Relaxed structures from a DFT study of an adlayer of atomic B on Ir(111)

They can include metastable forms and reference structures, such as a clean host or a free molecule. Learned potentials proposed many of the starting structures, and made any amorphous part.

A slab (B14Ir96), relaxed in rev-vdW-DF2 with the first 64 atoms held:
110
Lattice="10.9144 0 0 -5.4572 9.4522 0 0 0 27.5" pbc="T T F"
Ir 1.364 0.788 6
Ir 4.093 0.788 6
Ir 6.822 0.788 6
Ir 9.55 0.788 6
Ir 0 3.151 6
Ir 2.729 3.151 6
Ir 5.457 3.151 6
Ir 8.186 3.151 6
Ir -1.364 5.514 6
Ir 1.364 5.514 6
Ir 4.093 5.514 6
Ir 6.822 5.514 6
Ir -2.729 7.877 6
Ir 0 7.877 6
Ir 2.729 7.877 6
Ir 5.457 7.877 6
Ir 0 0 8.228
Ir 2.729 0 8.228
Ir 5.457 0 8.228
Ir 8.186 0 8.228
Ir -1.364 2.363 8.228
Ir 1.364 2.363 8.228
Ir 4.093 2.363 8.228
Ir 6.822 2.363 8.228
Ir -2.729 4.726 8.228
Ir 0 4.726 8.228
Ir 2.729 4.726 8.228
Ir 5.457 4.726 8.228
Ir -4.093 7.089 8.228
Ir -1.364 7.089 8.228
Ir 1.364 7.089 8.228
Ir 4.093 7.089 8.228
Ir 0 1.575 10.456
Ir 2.729 1.575 10.456
Ir 5.457 1.575 10.456
Ir 8.186 1.575 10.456
Ir -1.364 3.938 10.456
Ir 1.364 3.938 10.456
Ir 4.093 3.938 10.456
Ir 6.822 3.938 10.456
Ir -2.729 6.301 10.456
Ir 0 6.301 10.456
Ir 2.729 6.301 10.456
Ir 5.457 6.301 10.456
Ir -4.093 8.665 10.456
Ir -1.364 8.665 10.456
Ir 1.364 8.665 10.456
Ir 4.093 8.665 10.456
Ir 1.364 0.788 12.684
Ir 4.093 0.788 12.684
Ir 6.822 0.788 12.684
Ir 9.55 0.788 12.684
Ir 0 3.151 12.684
Ir 2.729 3.151 12.684
Ir 5.457 3.151 12.684
Ir 8.186 3.151 12.684
Ir -1.364 5.514 12.684
Ir 1.364 5.514 12.684
Ir 4.093 5.514 12.684
Ir 6.822 5.514 12.684
Ir -2.729 7.877 12.684
Ir 0 7.877 12.684
Ir 2.729 7.877 12.684
Ir 5.457 7.877 12.684
Ir 5.443 0.003 14.917
Ir 8.173 0.01 14.898
Ir 4.087 2.34 14.873
Ir -1.351 2.357 14.878
Ir 1.371 2.36 14.944
Ir 6.824 2.379 14.893
Ir -2.72 4.736 14.933
Ir 0.005 4.721 14.872
Ir 2.714 4.712 14.883
Ir 5.46 4.729 14.901
Ir -4.063 7.114 14.917
Ir -1.357 7.113 14.904
Ir 1.376 7.085 14.851
Ir 4.101 7.084 14.851
Ir -5.439 9.449 14.918
Ir -2.725 9.447 14.943
Ir 0.091 6.311 17.037
Ir -0.007 1.601 17.133
Ir 8.159 1.591 17.136
Ir -1.393 3.856 17.148
Ir 4.064 3.915 17.114
Ir 5.395 6.279 17.085
Ir 2.726 6.358 17.118
Ir 4.021 8.629 17.096
Ir 1.386 8.668 17.148
Ir 2.73 1.596 17.182
Ir 5.487 1.665 17.154
Ir 6.782 3.943 17.23
Ir -2.616 6.258 17.249
Ir 1.321 3.917 17.381
Ir -4.145 8.614 17.472
Ir -0.979 8.341 18.324
B 2.811 0.035 18.519
B 6.763 6.777 18.55
B 10.745 0.078 18.576
B 4.228 0.972 18.622
B -0.193 4.833 18.551
B 2.706 4.777 18.573
B 5.926 0.35 18.861
B 9.179 0.429 18.88
B 4.237 5.084 18.95
B -0.959 6.404 18.874
B 7.554 0.49 18.962
B -1.847 4.91 19.027
B 7.464 5.093 19.044
B 5.831 5.313 18.994

A slab (B14Ir96), relaxed in rev-vdW-DF2 with the first 64 atoms held:
110
Lattice="10.9144 0 0 -5.4572 9.4522 0 0 0 27.5" pbc="T T F"
Ir 1.364 0.788 6
Ir 4.093 0.788 6
Ir 6.822 0.788 6
Ir 9.55 0.788 6
Ir 0 3.151 6
Ir 2.729 3.151 6
Ir 5.457 3.151 6
Ir 8.186 3.151 6
Ir -1.364 5.514 6
Ir 1.364 5.514 6
Ir 4.093 5.514 6
Ir 6.822 5.514 6
Ir -2.729 7.877 6
Ir 0 7.877 6
Ir 2.729 7.877 6
Ir 5.457 7.877 6
Ir 0 0 8.228
Ir 2.729 0 8.228
Ir 5.457 0 8.228
Ir 8.186 0 8.228
Ir -1.364 2.363 8.228
Ir 1.364 2.363 8.228
Ir 4.093 2.363 8.228
Ir 6.822 2.363 8.228
Ir -2.729 4.726 8.228
Ir 0 4.726 8.228
Ir 2.729 4.726 8.228
Ir 5.457 4.726 8.228
Ir -4.093 7.089 8.228
Ir -1.364 7.089 8.228
Ir 1.364 7.089 8.228
Ir 4.093 7.089 8.228
Ir 0 1.575 10.456
Ir 2.729 1.575 10.456
Ir 5.457 1.575 10.456
Ir 8.186 1.575 10.456
Ir -1.364 3.938 10.456
Ir 1.364 3.938 10.456
Ir 4.093 3.938 10.456
Ir 6.822 3.938 10.456
Ir -2.729 6.301 10.456
Ir 0 6.301 10.456
Ir 2.729 6.301 10.456
Ir 5.457 6.301 10.456
Ir -4.093 8.665 10.456
Ir -1.364 8.665 10.456
Ir 1.364 8.665 10.456
Ir 4.093 8.665 10.456
Ir 1.364 0.788 12.684
Ir 4.093 0.788 12.684
Ir 6.822 0.788 12.684
Ir 9.55 0.788 12.684
Ir 0 3.151 12.684
Ir 2.729 3.151 12.684
Ir 5.457 3.151 12.684
Ir 8.186 3.151 12.684
Ir -1.364 5.514 12.684
Ir 1.364 5.514 12.684
Ir 4.093 5.514 12.684
Ir 6.822 5.514 12.684
Ir -2.729 7.877 12.684
Ir 0 7.877 12.684
Ir 2.729 7.877 12.684
Ir 5.457 7.877 12.684
Ir 0.01 0.003 14.92
Ir 5.466 0.013 14.896
Ir 4.106 2.347 14.857
Ir -1.304 2.363 14.907
Ir 1.395 2.382 14.906
Ir 6.834 2.368 14.921
Ir 0.028 4.748 14.923
Ir 2.717 4.725 14.886
Ir 5.466 4.734 14.896
Ir -2.701 4.763 14.937
Ir -4.097 7.107 14.862
Ir -1.333 7.097 14.883
Ir 1.373 7.083 14.876
Ir 4.101 7.082 14.889
Ir -2.738 9.443 14.929
Ir 2.736 9.444 14.917
B 8.754 3.44 16.491
Ir 0.075 1.596 17.115
Ir 2.746 1.607 17.148
Ir 4.111 3.875 17.08
Ir 2.678 6.324 17.138
Ir 5.386 6.254 17.139
Ir -2.731 6.427 17.091
Ir 4.026 8.593 17.14
Ir 5.48 1.626 17.153
Ir -0.053 6.259 17.201
Ir 1.333 8.588 17.174
Ir -1.309 8.665 17.211
Ir 8.173 1.486 17.348
Ir 1.384 3.917 17.288
Ir 6.822 3.962 17.329
Ir -4.171 8.648 17.631
Ir -1.175 3.721 18.241
B 2.806 4.745 18.532
B 2.734 0.117 18.648
B 10.588 0.16 18.637
B -1.418 5.742 18.601
B 6.787 6.779 18.621
B 4.195 0.802 18.745
B 5.751 0.257 18.819
B 9.771 1.724 18.821
B 7.824 5.2 18.806
B 4.426 4.971 18.904
B 8.927 0.181 19.041
B 6.047 5.262 19.023
B 7.33 0.017 19.097

A slab (B14Ir96), relaxed in rev-vdW-DF2 with the first 64 atoms held:
110
Lattice="10.9144 0 0 -5.4572 9.4522 0 0 0 27.5" pbc="T T F"
Ir 1.364 0.788 6
Ir 4.093 0.788 6
Ir 6.822 0.788 6
Ir 9.55 0.788 6
Ir 0 3.151 6
Ir 2.729 3.151 6
Ir 5.457 3.151 6
Ir 8.186 3.151 6
Ir -1.364 5.514 6
Ir 1.364 5.514 6
Ir 4.093 5.514 6
Ir 6.822 5.514 6
Ir -2.729 7.877 6
Ir 0 7.877 6
Ir 2.729 7.877 6
Ir 5.457 7.877 6
Ir 0 0 8.228
Ir 2.729 0 8.228
Ir 5.457 0 8.228
Ir 8.186 0 8.228
Ir -1.364 2.363 8.228
Ir 1.364 2.363 8.228
Ir 4.093 2.363 8.228
Ir 6.822 2.363 8.228
Ir -2.729 4.726 8.228
Ir 0 4.726 8.228
Ir 2.729 4.726 8.228
Ir 5.457 4.726 8.228
Ir -4.093 7.089 8.228
Ir -1.364 7.089 8.228
Ir 1.364 7.089 8.228
Ir 4.093 7.089 8.228
Ir 0 1.575 10.456
Ir 2.729 1.575 10.456
Ir 5.457 1.575 10.456
Ir 8.186 1.575 10.456
Ir -1.364 3.938 10.456
Ir 1.364 3.938 10.456
Ir 4.093 3.938 10.456
Ir 6.822 3.938 10.456
Ir -2.729 6.301 10.456
Ir 0 6.301 10.456
Ir 2.729 6.301 10.456
Ir 5.457 6.301 10.456
Ir -4.093 8.665 10.456
Ir -1.364 8.665 10.456
Ir 1.364 8.665 10.456
Ir 4.093 8.665 10.456
Ir 1.364 0.788 12.684
Ir 4.093 0.788 12.684
Ir 6.822 0.788 12.684
Ir 9.55 0.788 12.684
Ir 0 3.151 12.684
Ir 2.729 3.151 12.684
Ir 5.457 3.151 12.684
Ir 8.186 3.151 12.684
Ir -1.364 5.514 12.684
Ir 1.364 5.514 12.684
Ir 4.093 5.514 12.684
Ir 6.822 5.514 12.684
Ir -2.729 7.877 12.684
Ir 0 7.877 12.684
Ir 2.729 7.877 12.684
Ir 5.457 7.877 12.684
Ir 0.003 0.003 14.905
Ir 2.733 0.002 14.908
Ir -1.36 2.357 14.857
Ir 1.368 2.383 14.895
Ir 4.092 2.359 14.86
Ir 6.824 2.35 14.873
Ir -2.728 4.743 14.904
Ir 0.014 4.727 14.918
Ir 2.718 4.722 14.919
Ir 5.461 4.741 14.904
Ir -4.09 7.098 14.911
Ir -1.35 7.085 14.875
Ir 1.368 7.087 14.923
Ir 4.085 7.081 14.868
Ir 0.013 9.445 14.907
Ir 2.719 9.444 14.909
Ir -0.06 1.554 17.12
Ir 2.811 1.557 17.121
Ir 5.473 1.682 17.118
Ir 8.19 1.687 17.115
Ir -1.401 3.912 17.101
Ir 4.152 3.918 17.112
Ir -2.736 6.348 17.148
Ir 5.489 6.344 17.148
Ir -1.385 8.634 17.11
Ir 4.14 8.629 17.109
Ir 6.831 3.957 17.22
Ir -0.046 6.3 17.208
Ir 2.795 6.308 17.197
Ir -4.079 8.68 17.266
Ir 1.373 8.768 17.398
Ir 1.38 3.896 17.543
B 1.38 7.037 18.41
B 1.375 2.055 18.547
B 5.35 0.161 18.565
B 8.316 0.166 18.554
B -0.136 4.712 18.653
B 2.881 4.727 18.66
B -1.676 5.096 18.93
B 3.804 0.285 18.995
B 9.862 0.283 18.988
B 0.539 0.528 18.986
B 2.213 0.532 18.992
B 4.423 5.083 18.954
B 6.027 5.225 18.988
B 7.632 5.222 18.985

A slab (B14Ir96), relaxed in rev-vdW-DF2 with the first 64 atoms held:
110
Lattice="10.9144 0 0 -5.4572 9.4522 0 0 0 27.5" pbc="T T F"
Ir 1.364 0.788 6
Ir 4.093 0.788 6
Ir 6.822 0.788 6
Ir 9.55 0.788 6
Ir 0 3.151 6
Ir 2.729 3.151 6
Ir 5.457 3.151 6
Ir 8.186 3.151 6
Ir -1.364 5.514 6
Ir 1.364 5.514 6
Ir 4.093 5.514 6
Ir 6.822 5.514 6
Ir -2.729 7.877 6
Ir 0 7.877 6
Ir 2.729 7.877 6
Ir 5.457 7.877 6
Ir 0 0 8.228
Ir 2.729 0 8.228
Ir 5.457 0 8.228
Ir 8.186 0 8.228
Ir -1.364 2.363 8.228
Ir 1.364 2.363 8.228
Ir 4.093 2.363 8.228
Ir 6.822 2.363 8.228
Ir -2.729 4.726 8.228
Ir 0 4.726 8.228
Ir 2.729 4.726 8.228
Ir 5.457 4.726 8.228
Ir -4.093 7.089 8.228
Ir -1.364 7.089 8.228
Ir 1.364 7.089 8.228
Ir 4.093 7.089 8.228
Ir 0 1.575 10.456
Ir 2.729 1.575 10.456
Ir 5.457 1.575 10.456
Ir 8.186 1.575 10.456
Ir -1.364 3.938 10.456
Ir 1.364 3.938 10.456
Ir 4.093 3.938 10.456
Ir 6.822 3.938 10.456
Ir -2.729 6.301 10.456
Ir 0 6.301 10.456
Ir 2.729 6.301 10.456
Ir 5.457 6.301 10.456
Ir -4.093 8.665 10.456
Ir -1.364 8.665 10.456
Ir 1.364 8.665 10.456
Ir 4.093 8.665 10.456
Ir 1.364 0.788 12.684
Ir 4.093 0.788 12.684
Ir 6.822 0.788 12.684
Ir 9.55 0.788 12.684
Ir 0 3.151 12.684
Ir 2.729 3.151 12.684
Ir 5.457 3.151 12.684
Ir 8.186 3.151 12.684
Ir -1.364 5.514 12.684
Ir 1.364 5.514 12.684
Ir 4.093 5.514 12.684
Ir 6.822 5.514 12.684
Ir -2.729 7.877 12.684
Ir 0 7.877 12.684
Ir 2.729 7.877 12.684
Ir 5.457 7.877 12.684
Ir 5.452 0.008 14.892
Ir 8.187 0.011 14.929
Ir 4.096 2.346 14.857
Ir 1.392 2.355 14.889
Ir 6.833 2.374 14.926
Ir 9.532 2.377 14.907
Ir 2.718 4.727 14.874
Ir 5.469 4.727 14.91
Ir 8.174 4.744 14.918
Ir -0.006 4.762 14.935
Ir -4.107 7.118 14.877
Ir -1.361 7.104 14.89
Ir 1.365 7.075 14.867
Ir 4.092 7.087 14.888
Ir -2.746 9.446 14.93
Ir -5.454 9.451 14.922
B -0.724 3.644 16.51
Ir -0.006 1.647 17.121
Ir 5.461 1.636 17.139
Ir 4.106 3.882 17.09
Ir 2.682 6.338 17.133
Ir 5.386 6.258 17.129
Ir -2.713 6.351 17.092
Ir 4.016 8.61 17.138
Ir 2.722 1.599 17.154
Ir 1.415 3.939 17.221
Ir -0.051 6.291 17.233
Ir 1.307 8.566 17.169
Ir -1.338 8.66 17.22
Ir 8.111 1.484 17.322
Ir 6.807 3.934 17.276
Ir -4.203 8.642 17.655
Ir -1.533 3.733 18.348
B 2.793 4.754 18.542
B 10.566 0.192 18.637
B 6.795 6.758 18.603
B 2.71 0.112 18.657
B 4.167 0.822 18.733
B -1.399 5.774 18.653
B 5.715 0.246 18.792
B 9.697 1.745 18.84
B 7.757 5.174 18.815
B 4.388 4.975 18.934
B 8.897 0.193 19.026
B 6.006 5.24 18.991
B 7.301 0.024 19.064

A slab (B16Ir96), relaxed in rev-vdW-DF2 with the first 64 atoms held:
112
Lattice="10.9144 0 0 -5.4572 9.4522 0 0 0 27.5" pbc="T T F"
Ir 1.364 0.788 6
Ir 4.093 0.788 6
Ir 6.822 0.788 6
Ir 9.55 0.788 6
Ir 0 3.151 6
Ir 2.729 3.151 6
Ir 5.457 3.151 6
Ir 8.186 3.151 6
Ir -1.364 5.514 6
Ir 1.364 5.514 6
Ir 4.093 5.514 6
Ir 6.822 5.514 6
Ir -2.729 7.877 6
Ir 0 7.877 6
Ir 2.729 7.877 6
Ir 5.457 7.877 6
Ir 0 0 8.228
Ir 2.729 0 8.228
Ir 5.457 0 8.228
Ir 8.186 0 8.228
Ir -1.364 2.363 8.228
Ir 1.364 2.363 8.228
Ir 4.093 2.363 8.228
Ir 6.822 2.363 8.228
Ir -2.729 4.726 8.228
Ir 0 4.726 8.228
Ir 2.729 4.726 8.228
Ir 5.457 4.726 8.228
Ir -4.093 7.089 8.228
Ir -1.364 7.089 8.228
Ir 1.364 7.089 8.228
Ir 4.093 7.089 8.228
Ir 0 1.575 10.456
Ir 2.729 1.575 10.456
Ir 5.457 1.575 10.456
Ir 8.186 1.575 10.456
Ir -1.364 3.938 10.456
Ir 1.364 3.938 10.456
Ir 4.093 3.938 10.456
Ir 6.822 3.938 10.456
Ir -2.729 6.301 10.456
Ir 0 6.301 10.456
Ir 2.729 6.301 10.456
Ir 5.457 6.301 10.456
Ir -4.093 8.665 10.456
Ir -1.364 8.665 10.456
Ir 1.364 8.665 10.456
Ir 4.093 8.665 10.456
Ir 1.364 0.788 12.684
Ir 4.093 0.788 12.684
Ir 6.822 0.788 12.684
Ir 9.55 0.788 12.684
Ir 0 3.151 12.684
Ir 2.729 3.151 12.684
Ir 5.457 3.151 12.684
Ir 8.186 3.151 12.684
Ir -1.364 5.514 12.684
Ir 1.364 5.514 12.684
Ir 4.093 5.514 12.684
Ir 6.822 5.514 12.684
Ir -2.729 7.877 12.684
Ir 0 7.877 12.684
Ir 2.729 7.877 12.684
Ir 5.457 7.877 12.684
Ir 0.013 0.008 14.936
Ir 5.455 0.007 14.902
Ir 4.098 2.344 14.851
Ir -1.318 2.373 14.937
Ir 1.366 2.369 14.91
Ir 6.824 2.363 14.911
Ir -2.689 4.748 14.948
Ir 0.021 4.739 14.882
Ir 2.727 4.726 14.861
Ir 5.464 4.736 14.892
Ir -4.076 7.106 14.904
Ir -1.356 7.101 14.894
Ir 1.362 7.068 14.891
Ir 4.11 7.09 14.875
Ir -2.742 9.447 14.936
Ir 2.729 9.441 14.907
B 8.674 3.382 16.533
Ir 2.712 1.601 17.142
Ir 5.446 1.633 17.145
Ir 4.107 3.89 17.082
Ir 0.032 6.274 17.129
Ir 2.718 6.341 17.126
Ir 5.39 6.266 17.12
Ir 1.353 8.604 17.137
Ir 4.027 8.604 17.133
Ir -0.002 1.672 17.184
Ir 1.42 3.912 17.177
Ir -2.69 6.301 17.18
Ir 6.725 3.966 17.286
Ir -1.332 8.665 17.326
Ir 8.13 1.437 17.358
Ir -4.208 8.666 17.723
B -0.053 4.547 18.35
B 2.753 4.749 18.515
Ir -1.801 3.627 18.612
B 6.76 6.765 18.625
B -1.242 7.17 18.639
B 2.673 0.214 18.731
B 10.543 0.165 18.67
B 4.133 0.952 18.747
B 5.669 0.257 18.786
B 9.691 1.666 18.918
B 7.604 5.125 18.902
B 8.855 0.104 19.035
B 4.3 5.007 18.952
B 5.897 5.284 19.034
B -1.267 5.642 19.02
B 1.789 9.439 19.097

A slab (B16Ir96), relaxed in rev-vdW-DF2 with the first 64 atoms held:
112
Lattice="10.9144 0 0 -5.4572 9.4522 0 0 0 27.5" pbc="T T F"
Ir 1.364 0.788 6
Ir 4.093 0.788 6
Ir 6.822 0.788 6
Ir 9.55 0.788 6
Ir 0 3.151 6
Ir 2.729 3.151 6
Ir 5.457 3.151 6
Ir 8.186 3.151 6
Ir -1.364 5.514 6
Ir 1.364 5.514 6
Ir 4.093 5.514 6
Ir 6.822 5.514 6
Ir -2.729 7.877 6
Ir 0 7.877 6
Ir 2.729 7.877 6
Ir 5.457 7.877 6
Ir 0 0 8.228
Ir 2.729 0 8.228
Ir 5.457 0 8.228
Ir 8.186 0 8.228
Ir -1.364 2.363 8.228
Ir 1.364 2.363 8.228
Ir 4.093 2.363 8.228
Ir 6.822 2.363 8.228
Ir -2.729 4.726 8.228
Ir 0 4.726 8.228
Ir 2.729 4.726 8.228
Ir 5.457 4.726 8.228
Ir -4.093 7.089 8.228
Ir -1.364 7.089 8.228
Ir 1.364 7.089 8.228
Ir 4.093 7.089 8.228
Ir 0 1.575 10.456
Ir 2.729 1.575 10.456
Ir 5.457 1.575 10.456
Ir 8.186 1.575 10.456
Ir -1.364 3.938 10.456
Ir 1.364 3.938 10.456
Ir 4.093 3.938 10.456
Ir 6.822 3.938 10.456
Ir -2.729 6.301 10.456
Ir 0 6.301 10.456
Ir 2.729 6.301 10.456
Ir 5.457 6.301 10.456
Ir -4.093 8.665 10.456
Ir -1.364 8.665 10.456
Ir 1.364 8.665 10.456
Ir 4.093 8.665 10.456
Ir 1.364 0.788 12.684
Ir 4.093 0.788 12.684
Ir 6.822 0.788 12.684
Ir 9.55 0.788 12.684
Ir 0 3.151 12.684
Ir 2.729 3.151 12.684
Ir 5.457 3.151 12.684
Ir 8.186 3.151 12.684
Ir -1.364 5.514 12.684
Ir 1.364 5.514 12.684
Ir 4.093 5.514 12.684
Ir 6.822 5.514 12.684
Ir -2.729 7.877 12.684
Ir 0 7.877 12.684
Ir 2.729 7.877 12.684
Ir 5.457 7.877 12.684
Ir 8.19 0.002 14.918
Ir -1.351 2.343 14.899
Ir 1.387 2.342 14.888
Ir 4.108 2.345 14.904
Ir 6.837 2.358 14.92
Ir -2.712 4.7 14.937
Ir 0.027 4.694 14.914
Ir 2.719 4.725 14.876
Ir 5.473 4.714 14.927
Ir -4.089 7.1 14.924
Ir -1.362 7.095 14.857
Ir 1.367 7.069 14.891
Ir 4.106 7.084 14.88
Ir -5.444 9.434 14.918
Ir -2.745 9.439 14.891
Ir 0.013 9.447 14.884
B -1.258 4.643 16.536
Ir 0.024 1.634 17.075
Ir 2.695 6.338 17.146
Ir 5.383 6.257 17.147
Ir 3.994 8.615 17.146
Ir -1.385 8.668 17.051
Ir 1.319 8.656 17.139
Ir 2.699 1.567 17.198
Ir 5.485 1.617 17.226
Ir 1.381 3.874 17.215
Ir 4.042 3.892 17.152
Ir 6.738 3.936 17.223
Ir -2.655 6.306 17.226
Ir 8.172 1.544 17.258
Ir 0.009 6.273 17.395
Ir -4.248 8.634 17.64
Ir -1.633 3.828 18.346
B 10.543 0.244 18.61
B 1.329 5.45 18.639
B 6.798 6.74 18.635
B 4.134 0.885 18.671
B 9.723 1.835 18.74
B -1.237 7.267 18.682
B -2.745 9.437 18.732
B 2.816 4.808 18.778
B 7.645 5.039 18.835
B 5.669 0.199 19.008
B 8.876 0.291 18.998
B 4.419 4.858 19.038
B 7.276 0.147 19.057
B 5.98 5.233 19.051
B -1.274 8.789 19.352

A slab (B16Ir96), relaxed in rev-vdW-DF2 with the first 64 atoms held:
112
Lattice="10.9144 0 0 -5.4572 9.4522 0 0 0 27.5" pbc="T T F"
Ir 1.364 0.788 6
Ir 4.093 0.788 6
Ir 6.822 0.788 6
Ir 9.55 0.788 6
Ir 0 3.151 6
Ir 2.729 3.151 6
Ir 5.457 3.151 6
Ir 8.186 3.151 6
Ir -1.364 5.514 6
Ir 1.364 5.514 6
Ir 4.093 5.514 6
Ir 6.822 5.514 6
Ir -2.729 7.877 6
Ir 0 7.877 6
Ir 2.729 7.877 6
Ir 5.457 7.877 6
Ir 0 0 8.228
Ir 2.729 0 8.228
Ir 5.457 0 8.228
Ir 8.186 0 8.228
Ir -1.364 2.363 8.228
Ir 1.364 2.363 8.228
Ir 4.093 2.363 8.228
Ir 6.822 2.363 8.228
Ir -2.729 4.726 8.228
Ir 0 4.726 8.228
Ir 2.729 4.726 8.228
Ir 5.457 4.726 8.228
Ir -4.093 7.089 8.228
Ir -1.364 7.089 8.228
Ir 1.364 7.089 8.228
Ir 4.093 7.089 8.228
Ir 0 1.575 10.456
Ir 2.729 1.575 10.456
Ir 5.457 1.575 10.456
Ir 8.186 1.575 10.456
Ir -1.364 3.938 10.456
Ir 1.364 3.938 10.456
Ir 4.093 3.938 10.456
Ir 6.822 3.938 10.456
Ir -2.729 6.301 10.456
Ir 0 6.301 10.456
Ir 2.729 6.301 10.456
Ir 5.457 6.301 10.456
Ir -4.093 8.665 10.456
Ir -1.364 8.665 10.456
Ir 1.364 8.665 10.456
Ir 4.093 8.665 10.456
Ir 1.364 0.788 12.684
Ir 4.093 0.788 12.684
Ir 6.822 0.788 12.684
Ir 9.55 0.788 12.684
Ir 0 3.151 12.684
Ir 2.729 3.151 12.684
Ir 5.457 3.151 12.684
Ir 8.186 3.151 12.684
Ir -1.364 5.514 12.684
Ir 1.364 5.514 12.684
Ir 4.093 5.514 12.684
Ir 6.822 5.514 12.684
Ir -2.729 7.877 12.684
Ir 0 7.877 12.684
Ir 2.729 7.877 12.684
Ir 5.457 7.877 12.684
Ir 0.016 0.005 14.925
Ir 5.461 0.009 14.889
Ir 8.207 0.002 14.916
Ir 4.085 2.345 14.862
Ir 1.368 2.382 14.939
Ir 6.822 2.355 14.882
Ir -2.702 4.732 14.897
Ir 2.714 4.723 14.882
Ir 5.45 4.736 14.895
Ir 0.019 4.751 14.908
Ir -4.08 7.1 14.886
Ir -1.364 7.105 14.891
Ir 1.387 7.085 14.876
Ir 4.118 7.1 14.89
Ir -2.746 9.447 14.936
Ir -1.317 2.375 14.957
B 8.829 3.541 16.536
Ir 5.462 1.626 17.105
Ir 4.049 3.902 17.099
Ir 5.434 6.282 17.135
Ir 0.043 6.378 17.096
Ir 2.734 6.369 17.129
Ir 0.101 1.516 17.19
Ir 2.712 1.586 17.192
Ir 6.709 3.916 17.187
Ir -2.67 6.202 17.16
Ir 1.377 8.635 17.151
Ir 4.096 8.639 17.188
Ir 8.196 1.529 17.276
Ir 1.299 3.937 17.317
Ir -1.347 8.635 17.251
Ir -4.236 8.587 18.362
Ir -1.66 3.821 18.542
B 2.689 4.782 18.543
B -0.005 4.968 18.577
B 4.189 1.017 18.67
B 6.839 6.586 18.747
B 5.676 0.248 18.751
B 2.874 0.083 18.862
B 10.515 0.249 18.874
B 9.7 1.816 18.851
B 7.524 4.906 18.874
B -1.245 6.194 18.882
B -2.312 7.521 18.895
B 8.821 0.271 19.029
B 4.237 5.005 18.959
B 5.851 5.141 18.971
B 7.238 0.049 19.096

A slab (B16Ir96), relaxed in rev-vdW-DF2 with the first 64 atoms held:
112
Lattice="10.9144 0 0 -5.4572 9.4522 0 0 0 27.5" pbc="T T F"
Ir 1.364 0.788 6
Ir 4.093 0.788 6
Ir 6.822 0.788 6
Ir 9.55 0.788 6
Ir 0 3.151 6
Ir 2.729 3.151 6
Ir 5.457 3.151 6
Ir 8.186 3.151 6
Ir -1.364 5.514 6
Ir 1.364 5.514 6
Ir 4.093 5.514 6
Ir 6.822 5.514 6
Ir -2.729 7.877 6
Ir 0 7.877 6
Ir 2.729 7.877 6
Ir 5.457 7.877 6
Ir 0 0 8.228
Ir 2.729 0 8.228
Ir 5.457 0 8.228
Ir 8.186 0 8.228
Ir -1.364 2.363 8.228
Ir 1.364 2.363 8.228
Ir 4.093 2.363 8.228
Ir 6.822 2.363 8.228
Ir -2.729 4.726 8.228
Ir 0 4.726 8.228
Ir 2.729 4.726 8.228
Ir 5.457 4.726 8.228
Ir -4.093 7.089 8.228
Ir -1.364 7.089 8.228
Ir 1.364 7.089 8.228
Ir 4.093 7.089 8.228
Ir 0 1.575 10.456
Ir 2.729 1.575 10.456
Ir 5.457 1.575 10.456
Ir 8.186 1.575 10.456
Ir -1.364 3.938 10.456
Ir 1.364 3.938 10.456
Ir 4.093 3.938 10.456
Ir 6.822 3.938 10.456
Ir -2.729 6.301 10.456
Ir 0 6.301 10.456
Ir 2.729 6.301 10.456
Ir 5.457 6.301 10.456
Ir -4.093 8.665 10.456
Ir -1.364 8.665 10.456
Ir 1.364 8.665 10.456
Ir 4.093 8.665 10.456
Ir 1.364 0.788 12.684
Ir 4.093 0.788 12.684
Ir 6.822 0.788 12.684
Ir 9.55 0.788 12.684
Ir 0 3.151 12.684
Ir 2.729 3.151 12.684
Ir 5.457 3.151 12.684
Ir 8.186 3.151 12.684
Ir -1.364 5.514 12.684
Ir 1.364 5.514 12.684
Ir 4.093 5.514 12.684
Ir 6.822 5.514 12.684
Ir -2.729 7.877 12.684
Ir 0 7.877 12.684
Ir 2.729 7.877 12.684
Ir 5.457 7.877 12.684
Ir 5.465 0 14.882
Ir 8.187 0.012 14.918
Ir 1.395 2.346 14.885
Ir 4.104 2.35 14.907
Ir -1.374 2.379 14.907
Ir 6.828 2.366 14.923
Ir -2.731 4.733 14.926
Ir 2.726 4.73 14.87
Ir 5.468 4.719 14.93
Ir -0.011 4.751 14.916
Ir -4.089 7.106 14.929
Ir -1.377 7.089 14.861
Ir 1.353 7.066 14.894
Ir 4.105 7.093 14.874
Ir -5.447 9.444 14.921
Ir -2.751 9.448 14.891
B -0.789 3.723 16.532
Ir -1.387 8.653 17.041
Ir -0.009 1.669 17.094
Ir 2.709 6.337 17.134
Ir 5.389 6.261 17.143
Ir 1.318 8.639 17.142
Ir 3.997 8.616 17.14
Ir 2.701 1.563 17.207
Ir 5.477 1.617 17.228
Ir 1.402 3.9 17.219
Ir 4.057 3.893 17.152
Ir 6.765 3.942 17.219
Ir -2.651 6.297 17.191
Ir 8.143 1.514 17.285
Ir 0.014 6.277 17.329
Ir -4.251 8.642 17.631
Ir -1.625 3.786 18.361
B 10.547 0.236 18.612
B 1.331 5.502 18.622
B 6.824 6.744 18.606
B -1.235 7.226 18.649
B 4.136 0.859 18.674
B -2.743 9.416 18.73
B 9.677 1.804 18.803
B 2.823 4.85 18.79
B 7.672 5.078 18.797
B 5.67 0.176 19.005
B 8.878 0.243 19.009
B 4.433 4.87 19.035
B 6 5.232 19.035
B 7.277 0.117 19.064
B -1.271 8.75 19.334
